Relaxed crystal structures

Y2NiRuO6 (P21/c), relaxed in r2SCAN:
{"group": "P2_1/n", "cell": {"a": 5.226, "b": 5.743, "c": 7.486, "beta": 89.63}, "sites": [["Y", "4e", 0.9713, 0.0797, 0.2508], ["Ni", "2b", 0.5, 0, 0], ["Ru", "2c", 0, 0.5, 0], ["O", "4e", 0.1199, 0.4577, 0.2451], ["O", "4e", 0.6839, 0.3089, 0.0564], ["O", "4e", 0.1794, 0.1946, 0.9403]]}

Y2CrMoO6 (P21/c), relaxed in r2SCAN:
{"group": "P2_1/n", "cell": {"a": 5.304, "b": 5.673, "c": 7.675, "beta": 89.89}, "sites": [["Y", "4e", 0.9794, 0.0705, 0.2497], ["Cr", "2b", 0.5, 0, 0], ["Mo", "2c", 0, 0.5, 0], ["O", "4e", 0.1208, 0.4515, 0.2576], ["O", "4e", 0.6809, 0.2964, 0.0625], ["O", "4e", 0.1955, 0.1877, 0.9425]]}

YMnRuO6 (P-31c), relaxed in r2SCAN:
{"group": "P-31c", "cell": {"a": 5.015, "c": 9.718}, "sites": [["Y", "2b", 0, 0, 0], ["Mn", "2c", "1/3", "2/3", 0.25], ["Ru", "2d", "2/3", "1/3", 0.25], ["O", "12i", 0.3597, 0.9916, 0.1417]]}

YMnFeO4 (P21/m), relaxed in r2SCAN:
{"group": "P2_1/m", "cell": {"a": 6.069, "b": 3.492, "c": 8.626, "beta": 103.71}, "sites": [["Y", "2e", 0.7498, 0.75, 1.0041], ["Fe", "2e", 0.9555, 0.75, 0.6412], ["Mn", "2e", 0.4595, 0.25, 0.6407], ["O", "2e", 0.037, 0.75, 0.8724], ["O", "2e", 0.5454, 0.25, 0.8781], ["O", "2e", 0.6365, 0.75, 0.6113], ["O", "2e", 0.1063, 0.25, 0.6187]]}

YMnFeO4 (C2/m), relaxed in r2SCAN:
{"group": "I2/m", "cell": {"a": 6.07, "b": 3.492, "c": 17.245, "beta": 103.71}, "sites": [["Y", "2a", 0, 0, 0], ["Y", "2c", 0.5, 0.5, 0], ["Fe", "4i", 0.2066, 0, 0.8206], ["Mn", "4i", 0.2076, 0, 0.3202], ["O", "4i", 0.2916, 0, 0.9363], ["O", "4i", 0.2905, 0, 0.4388], ["O", "4i", 0.8872, 0, 0.8065], ["O", "4i", 0.8558, 0, 0.3085]]}

YMnFeO4 (Imma), relaxed in r2SCAN:
{"group": "Imma", "cell": {"a": 6.098, "b": 6.542, "c": 8.802}, "sites": [["Mn", "4e", 0, 0.25, 0.1262], ["Y", "4b", 0, 0, 0.5], ["Fe", "4d", 0.25, 0.25, 0.75], ["O", "8h", 0, 0.9725, 0.2454], ["O", "8i", 0.2546, 0.25, 0.981]]}
